Relaxed structures: Fm-3m VN(100) on Fm-3m Mg2Ge(110)

10 cells of VN(100) on 3 of Mg2Ge(110), with [01-3] along [001]; the film is strained by +3.8% and −2.1% in the plane and −0.2% along its normal. The learned potential PET-MAD placed the film on the substrate, for up to three pairs of terminations. DFT then relaxed up to 6 Å on each side of the interface, with the rest of the substrate held and the rest of the film rigid, and the same atoms of each slab alone.

The strained slab of Fm-3m VN(100) alone (60 N and 60 V atoms), relaxed in r2SCAN+rVV10:
120
Lattice="0 6.3425 0 -13.4545 0 0 0 0 24" pbc="T T F"
N -3.437 0.102 6.785
N -12.972 1.284 6.835
N -9.064 2.485 6.797
N -2.093 2.637 6.789
N -11.661 3.782 6.759
N -7.753 5.024 6.845
N -0.784 5.144 6.797
N -10.425 6.332 6.767
N -6.306 1.259 6.914
N -4.756 3.869 6.863
V -8.52 0.477 7.063
V -1.473 0.738 7.087
V -11.051 1.912 7.067
V -3.975 2.055 7.087
V -7.274 3.147 7.059
V -0.122 3.214 7.116
V -9.759 4.455 7.098
V -2.652 4.541 7.077
V -12.314 5.639 7.074
V -5.225 5.732 7.089
V -6.434 1.312 8.776
V -10.23 0.038 8.886
V -12.983 1.291 8.927
V -2.399 2.504 8.877
V -8.803 2.552 8.871
V -11.811 3.777 8.892
V -4.816 3.916 8.897
V -7.717 4.982 8.938
V -0.779 5.133 8.92
V -3.661 6.285 8.889
N -8.293 0.601 8.997
N -1.579 0.656 8.991
N -10.951 1.931 8.967
N -4.331 1.904 8.979
N -6.849 3.205 8.997
N -0.309 3.164 9.018
N -9.72 4.397 8.978
N -2.818 4.456 8.995
N -12.264 5.734 8.993
N -5.676 5.751 8.978
N -10.243 0.051 10.985
N -12.917 1.254 11.003
N -6.252 1.291 10.994
N -8.881 2.553 10.977
N -2.29 2.555 10.985
N -11.675 3.805 10.989
N -4.859 3.826 10.986
V -9.645 4.421 11.034
N -7.603 5.082 11.007
N -0.828 5.112 11
N -3.53 6.329 10.985
V -8.121 0.696 11.134
V -1.43 0.752 11.099
V -4.327 1.834 11.071
V -10.815 2.02 11.126
V -0.299 3.099 11.08
V -6.77 3.265 11.129
V -2.701 4.494 11.134
V -12.106 5.716 11.143
V -5.498 5.74 11.084
N -8.451 0.608 13.044
N -1.724 0.608 13.044
V -13.16 1.243 13.044
V -6.433 1.243 13.044
N -11.142 1.877 13.044
N -4.415 1.877 13.044
V -9.124 2.511 13.044
V -2.397 2.511 13.044
N -7.106 3.145 13.044
N -0.378 3.145 13.044
V -11.815 3.78 13.044
V -5.087 3.78 13.044
N -9.796 4.414 13.044
N -3.069 4.414 13.044
V -7.778 5.048 13.044
V -1.051 5.048 13.044
N -12.487 5.682 13.044
N -5.76 5.682 13.044
V -10.469 6.317 13.044
V -3.742 6.317 13.044
N -10.341 0.004 15.067
N -3.614 0.004 15.067
N -13.032 1.273 15.067
N -6.305 1.273 15.067
N -8.996 2.541 15.067
N -2.268 2.541 15.067
N -11.687 3.81 15.067
N -4.959 3.81 15.067
N -7.65 5.078 15.067
N -0.923 5.078 15.067
V -8.288 0.65 15.16
V -1.561 0.65 15.16
V -10.979 1.919 15.16
V -4.252 1.919 15.16
V -6.943 3.187 15.16
V -0.215 3.187 15.16
V -9.633 4.456 15.16
V -2.906 4.456 15.16
V -12.324 5.724 15.16
V -5.597 5.724 15.16
V -13.265 1.229 16.965
V -6.538 1.229 16.965
V -9.229 2.497 16.965
V -2.501 2.497 16.965
V -11.919 3.766 16.965
V -5.192 3.766 16.965
V -7.883 5.034 16.965
V -1.156 5.034 16.965
V -10.574 6.303 16.965
V -3.847 6.303 16.965
N -8.498 0.606 17.203
N -1.77 0.606 17.203
N -11.188 1.875 17.203
N -4.461 1.875 17.203
N -7.152 3.143 17.203
N -0.425 3.143 17.203
N -9.843 4.412 17.203
N -3.116 4.412 17.203
N -12.534 5.68 17.203
N -5.807 5.68 17.203
